Relaxed point defects in NaGeS2 (P-1)

Each is one defect in a periodic cell, named by the atoms that it adds and removes. Nearby atoms may have rearranged, and its site needn't be the most stable one. Unless it was free, the lattice is the bulk crystal's, which may come from another functional.

S in place of one Ge atom (Ge17Na18S37, charge +1, atomic moments summing to 0.7 μB), relaxed in r2SCAN:
72
Lattice="-0.9021 -5.7411 -10.0812 -10.5591 -8.1201 -0.0808 -10.3117 8.7227 -0.1182" pbc="T T T"
Na -14.821 -5.348 -10.196
S -12.48 -11.244 -9.451
S -9.035 -2.946 -9.383
S -15.945 -2.834 -9.419
Ge -3.955 -3.825 -9.284
Ge -18.029 -3.376 -9.276
S -10.441 -7.419 -9.161
S -17.433 -7.254 -9.207
Ge -11.111 -3.543 -9.229
S -13.72 0.828 -9.224
Na -13.301 -8.755 -8.412
Na -16.586 -0.38 -8.323
Na -9.767 -0.439 -8.282
Ge -4.154 -6.029 -8.249
Ge -11.518 -5.678 -8.173
Ge -18.497 -5.501 -8.221
S -19.134 -2.059 -7.761
S -13.599 -6.068 -7.718
S -5.17 -2.654 -7.737
S -12.216 -2.266 -7.688
S -10.044 2.303 -7.744
S -6.321 -5.99 -7.555
Na -14.826 -3.592 -6.915
Na -8.157 -3.509 -6.852
Na -0.905 -3.902 -6.824
S -17.378 -5.028 -6.279
S -3.324 -5.527 -6.186
S -10.373 -5.19 -6.237
Ge -5.265 -4.338 -6.234
S -12.293 -9.37 -5.798
Ge -18.609 -3.152 -5.791
S -15.45 -1.041 -5.807
Ge -11.62 -3.316 -5.719
S -8.497 -1.053 -5.731
Na -12.682 -6.567 -5.125
Na -15.955 1.567 -5.112
Na -9.191 1.67 -5.136
S -3.417 -1.74 -4.776
Ge -17.161 -1.582 -4.589
S -9.798 4.428 -4.558
S -6.411 -4.139 -4.472
S -13.308 -3.906 -4.509
Ge -10.19 -1.687 -4.544
S -18.372 0.299 -4.087
S -4.388 -0.068 -4.025
S -11.457 0.147 -4.013
Na -13.957 -1.365 -3.39
Na -6.98 -1.501 -3.326
Na -10.533 6.814 -3.31
S -11.678 -7.421 -2.628
S -9.571 -2.783 -2.6
S -16.574 -2.652 -2.628
S -8.203 1.024 -2.567
S -15.128 1.135 -2.569
S -12.975 5.348 -2.459
Ge -17.222 0.773 -2.157
Na -12.012 -4.597 -2.068
Ge -10.28 0.629 -2.101
Ge -3.16 0.22 -2.047
Na -8.583 3.755 -2.009
Na -5.089 -4.828 -1.896
S -7.962 -6.184 -1.054
Ge -10.685 -1.512 -1.057
Ge -17.676 -1.355 -1.103
S -4.271 1.986 -1.108
S -11.368 2.355 -1.102
Ge -3.659 -1.957 -1.034
S -12.764 -2.099 -0.938
S -9.207 6.242 -0.881
S -5.801 -2.185 -0.713
Na -10.295 -7.947 -0.195
Na -6.846 0.417 -0.138

S in place of one Ge atom (Ge17Na18S37, charge -1, atomic moments summing to 0.6 μB), relaxed in r2SCAN:
72
Lattice="-0.9021 -5.7411 -10.0812 -10.5591 -8.1201 -0.0808 -10.3117 8.7227 -0.1182" pbc="T T T"
S -12.514 -11.363 -9.472
S -8.983 -3.036 -9.377
S -15.961 -2.827 -9.409
S -17.393 -7.23 -9.268
Ge -18.047 -3.364 -9.301
S -10.5 -7.527 -9.17
Ge -11.058 -3.625 -9.231
S -13.788 1.148 -9.174
Ge -4.041 -3.768 -9.141
Na -13.343 -8.809 -8.486
Na -16.579 -0.232 -8.392
Ge -18.479 -5.501 -8.257
Na -9.693 -0.538 -8.296
Ge -11.517 -5.752 -8.176
Ge -4.493 -5.862 -8.057
S -13.622 -6.081 -7.78
S -19.163 -2.071 -7.783
S -10 2.205 -7.755
S -12.173 -2.323 -7.716
S -6.592 -6.195 -7.616
S -5.069 -2.423 -7.586
Na -0.839 -4.032 -6.923
Na -14.817 -3.547 -6.929
Na -7.74 -3.712 -6.845
S -17.353 -5.013 -6.313
S -10.384 -5.286 -6.239
S -12.146 -9.569 -6.06
S -3.287 -5.407 -6.142
Ge -18.597 -3.141 -5.813
S -8.46 -1.182 -5.766
S -15.471 -0.941 -5.833
Ge -4.442 -3.505 -5.672
Ge -11.595 -3.395 -5.747
Na -9.093 1.592 -5.151
Na -5.705 -6.842 -5.057
Na -12.975 -6.741 -5.145
S -3.01 -1.978 -4.677
S -13.32 -3.923 -4.565
Ge -10.15 -1.786 -4.568
Ge -17.171 -1.517 -4.631
S -9.759 4.387 -4.566
S -6.124 -3.98 -4.424
S -11.409 0.073 -4.055
S -18.419 0.334 -4.105
S -4.825 0.512 -3.884
Na -13.956 -1.351 -3.467
Na -6.822 -1.431 -3.375
Na -10.666 6.766 -3.304
S -11.908 -7.477 -2.669
S -16.568 -2.611 -2.681
S -9.562 -2.858 -2.61
S -8.202 0.966 -2.57
S -15.165 1.158 -2.618
Ge -3.486 0.324 -2.166
Ge -17.258 0.806 -2.186
Na -12.186 -4.732 -2.053
Ge -10.267 0.556 -2.114
S -12.876 5.291 -2.097
Na -8.5 3.691 -2.018
Na -5.027 -4.779 -1.876
S -7.985 -6.165 -1.068
Ge -10.698 -1.587 -1.091
Ge -17.68 -1.335 -1.143
S -11.349 2.272 -1.095
S -12.795 -2.125 -1.006
Ge -3.727 -1.845 -1.025
S -4.36 2.109 -0.927
S -9.186 6.169 -0.911
S -5.863 -2.287 -0.804
Na -13.89 0.433 -0.177
Na -0.181 -0.122 -0.063
Na -6.749 0.316 -0.148

One interstitial Na atom (Ge36Na37S72, charge +1), relaxed in r2SCAN:
145
Lattice="-11.2138 2.9816 -10.1993 -6.3023 -10.9009 10.0522 -13.0118 6.1428 9.9485" pbc="T T T"
S -9.989 2.244 -7.714
S -13.709 3.276 -6.303
Na -9.084 1.577 -5.136
S -16.639 4.581 -4.576
S -11.417 0.105 -4.046
Na -13.927 -1.381 -3.42
S -16.543 -2.65 -2.663
S -19.909 5.888 -2.704
S -8.178 0.955 -2.554
S -15.137 1.152 -2.617
Ge -17.221 0.79 -2.186
Ge -10.265 0.589 -2.121
Na -15.441 3.902 -2.056
Ge -3.314 0.373 -2.048
Ge -17.665 -1.358 -1.162
S -18.306 2.526 -1.184
Ge -21.015 7.179 -1.175
Ge -10.689 -1.54 -1.065
S -11.356 2.318 -1.109
S -12.77 -2.113 -0.904
Na -13.894 0.414 -0.152
Na -6.962 0.201 -0.067
Na -0.012 -0.001 0
S -18.659 -5.393 0.641
S -15.057 2.918 0.647
S -22.014 3.122 0.569
S -11.681 -5.617 0.695
S -8.119 2.701 0.728
Ge -13.76 -6.168 0.833
S -16.478 -1.463 0.831
Ge -17.142 2.383 0.776
S -19.836 7.024 0.788
S -9.535 -1.706 0.915
Ge -10.204 2.156 0.861
S -2.574 -1.926 0.967
Na -12.182 -3.106 1.734
Na -19.454 -2.905 1.701
Na -15.738 5.436 1.737
Na -22.7 5.631 1.672
Na -5.426 -3.3 1.846
Ge -17.615 0.261 1.813
Ge -10.629 0.021 1.92
Ge -3.651 -0.192 1.968
S -19.684 -0.144 2.269
S -18.251 3.648 2.322
S -7.928 -5.084 2.428
S -14.867 -4.885 2.414
S -5.735 -0.549 2.416
S -12.726 -0.388 2.368
S -11.309 3.447 2.386
Na -17.504 -6.173 3.13
Na -13.897 2.181 3.149
Na -20.875 2.395 3.079
Na -10.531 -6.354 3.2
Na -6.949 1.977 3.227
Na -15.615 -2.246 3.504
S -16.437 0.676 3.75
S -23.371 0.901 3.71
S -13.05 -7.841 3.829
S -9.474 0.501 3.841
S -18.103 -3.541 4.213
Ge -24.621 2.767 4.226
S -21.475 4.965 4.191
Ge -21.254 -5.764 4.256
S -11.163 -3.77 4.323
Ge -17.671 2.585 4.3
S -14.523 4.753 4.258
Ge -7.35 -6.165 4.397
Ge -14.289 -5.999 4.376
S -4.205 -3.958 4.374
Ge -10.722 2.372 4.357
Na -11.744 -0.98 4.946
Na -18.874 -0.729 4.875
Na -4.827 -1.188 4.997
Ge -19.82 -4.141 5.435
S -26.322 2.187 5.42
Ge -23.175 4.384 5.39
Ge -12.843 -4.384 5.525
S -19.372 1.998 5.483
Ge -9.278 3.987 5.529
Ge -16.21 4.183 5.471
S -9.048 -6.74 5.603
S -16.01 -6.545 5.55
Ge -5.906 -4.547 5.561
S -12.421 1.774 5.553
S -21.071 -2.29 5.948
S -14.138 -2.534 6.028
S -17.472 6.037 5.966
S -7.158 -2.681 6.092
Na -23.602 -3.752 6.588
Na -19.988 4.576 6.6
Na -9.66 -4.166 6.713
Na -16.67 -4.019 6.729
Na -13.032 4.364 6.669
S -19.247 -5.22 7.396
S -17.835 -1.441 7.413
S -24.798 -1.225 7.389
S -15.642 3.093 7.427
S -22.595 3.31 7.362
S -12.277 -5.426 7.501
S -10.9 -1.642 7.511
Ge -26.884 -1.592 7.822
Ge -19.919 -1.804 7.883
Na -25.1 1.526 7.94
Ge -12.976 -1.993 7.98
Na -18.143 1.314 8.009
Na -7.834 -7.417 8.127
Na -14.788 -7.217 8.087
Na -11.194 1.122 8.078
S -27.956 0.152 8.838
Ge -20.349 -3.933 8.945
S -20.997 -0.07 8.88
S -10.696 -8.79 9.005
Ge -13.405 -4.138 9.019
S -14.058 -0.259 8.958
Ge -16.758 4.385 8.955
S -22.429 -4.498 9.082
S -18.839 3.823 9.097
S -8.524 -4.903 9.221
S -15.481 -4.709 9.173
S -11.88 3.628 9.175
Na -16.62 -2.175 9.94
Na -23.566 -1.989 9.863
Na -9.677 -2.378 9.991
S -17.749 0.335 10.7
Ge -19.829 -0.233 10.849
S -19.178 -4.097 10.902
Ge -12.881 -0.422 10.929
Ge -9.525 -8.96 10.964
S -12.224 -4.285 10.966
Ge -27.22 -2.155 11.848
Na -15.09 -5.682 11.87
Ge -20.261 -2.361 11.91
Ge -13.31 -2.554 11.983
S -22.347 -2.728 12.347
S -15.393 -2.929 12.417
S -10.637 -7.671 12.499
S -13.986 0.867 12.456
Na -16.598 -0.399 13.211
S -19.11 -1.884 13.838
S -13.877 -6.344 14.386
Na -21.444 -3.369 14.933
Na -14.492 -3.567 15.003
S -16.825 -5.048 16.094
S -20.542 -4.016 17.516

One Na vacancy (Ge36Na35S72, charge -1), relaxed in r2SCAN:
143
Lattice="-11.2138 2.9816 -10.1993 -6.3023 -10.9009 10.0522 -13.0118 6.1428 9.9485" pbc="T T T"
S -9.96 2.18 -7.686
S -13.712 3.26 -6.291
Na -9.058 1.596 -5.144
S -16.658 4.558 -4.561
S -11.415 0.099 -4.043
Na -13.931 -1.381 -3.415
S -16.552 -2.635 -2.657
S -19.876 5.919 -2.718
S -15.134 1.151 -2.617
S -8.182 0.954 -2.549
Ge -17.222 0.786 -2.181
Ge -10.268 0.584 -2.113
Na -15.448 3.903 -2.05
Ge -3.293 0.378 -2.035
S -18.297 2.523 -1.173
Ge -21.033 7.178 -1.167
Ge -17.659 -1.346 -1.129
S -11.352 2.32 -1.109
Ge -10.694 -1.545 -1.049
S -12.776 -2.114 -0.909
Na -6.928 0.213 -0.072
Na -13.907 0.4 -0.135
S -18.682 -5.319 0.609
S -15.047 2.915 0.648
S -21.996 3.094 0.596
S -11.674 -5.605 0.718
S -8.102 2.722 0.705
Ge -13.768 -6.165 0.82
S -16.486 -1.521 0.831
Ge -17.129 2.351 0.792
S -19.807 7.042 0.772
S -9.524 -1.703 0.915
Ge -10.184 2.162 0.859
S -2.669 -2.018 1.025
Na -22.67 5.64 1.65
Na -19.394 -2.899 1.719
Na -5.422 -3.271 1.838
Na -12.386 -3.1 1.793
Ge -17.559 0.214 1.842
Na -15.735 5.422 1.756
Ge -10.609 0.032 1.921
Ge -3.643 -0.198 1.964
S -19.647 -0.146 2.283
S -18.232 3.636 2.326
S -7.927 -5.08 2.429
S -14.875 -4.87 2.36
S -5.743 -0.522 2.419
S -12.697 -0.342 2.355
S -11.291 3.455 2.385
Na -17.485 -6.216 2.991
Na -20.842 2.378 3.088
Na -10.546 -6.336 3.201
Na -6.938 1.982 3.22
Na -13.892 2.187 3.164
S -23.365 0.894 3.712
S -13.034 -7.784 3.816
S -9.46 0.516 3.846
S -16.404 0.687 3.768
S -18.122 -3.585 4.233
Ge -24.61 2.762 4.228
S -21.466 4.947 4.203
Ge -14.31 -5.951 4.325
Ge -21.266 -5.783 4.27
S -11.166 -3.738 4.32
Ge -17.651 2.553 4.301
S -14.512 4.754 4.283
Ge -7.358 -6.156 4.403
S -4.214 -3.962 4.379
Ge -10.71 2.388 4.369
Na -25.702 -0.593 4.811
Na -11.792 -0.967 4.942
Na -18.736 -0.81 4.86
Na -4.827 -1.184 4.991
Ge -19.818 -4.166 5.433
S -26.314 2.186 5.423
Ge -23.17 4.379 5.399
S -16.014 -6.531 5.52
Ge -12.877 -4.33 5.501
S -19.362 1.961 5.482
Ge -9.262 4.005 5.531
Ge -16.217 4.174 5.476
S -9.061 -6.724 5.599
Ge -5.917 -4.539 5.574
S -12.406 1.808 5.57
S -14.125 -2.463 6.034
S -21.069 -2.292 5.955
S -17.493 6.007 5.986
S -7.163 -2.671 6.09
Na -16.635 -3.964 6.638
Na -23.59 -3.758 6.581
Na -19.982 4.56 6.6
Na -9.685 -4.155 6.714
Na -13.045 4.436 6.818
S -19.237 -5.233 7.418
S -17.831 -1.435 7.447
S -24.786 -1.254 7.383
S -15.655 3.093 7.442
S -22.601 3.302 7.372
S -12.296 -5.412 7.476
S -10.882 -1.632 7.519
Ge -26.886 -1.58 7.838
Ge -19.919 -1.81 7.88
Na -14.792 -7.199 8.047
Ge -12.97 -1.991 7.96
Na -18.143 1.322 8.009
Na -25.106 1.494 7.964
Na -11.134 1.122 8.083
Na -7.861 -7.416 8.155
S -27.859 0.24 8.777
Ge -20.344 -3.939 8.943
S -21.004 -0.075 8.886
S -10.72 -8.818 9.031
Ge -13.399 -4.127 9.01
S -14.042 -0.255 8.971
Ge -16.76 4.389 8.982
S -22.426 -4.498 9.097
S -18.855 3.828 9.084
S -8.532 -4.87 9.207
S -15.482 -4.692 9.154
S -11.844 3.54 9.196
Na -16.621 -2.177 9.937
Na -23.602 -1.99 9.874
Na -9.658 -2.379 10.001
S -17.752 0.338 10.71
S -19.176 -4.097 10.911
Ge -12.869 -0.431 10.931
Ge -19.833 -0.232 10.85
Ge -9.494 -8.955 10.97
S -12.231 -4.3 10.975
Ge -27.235 -2.154 11.837
Na -15.08 -5.679 11.852
Ge -20.26 -2.361 11.915
Ge -13.307 -2.562 11.983
S -15.395 -2.928 12.419
S -22.346 -2.73 12.351
S -10.653 -7.696 12.52
S -13.976 0.859 12.459
Na -16.597 -0.395 13.217
S -19.112 -1.876 13.845
S -13.869 -6.334 14.362
Na -21.468 -3.372 14.946
S -16.817 -5.039 16.094
S -20.568 -3.957 17.49
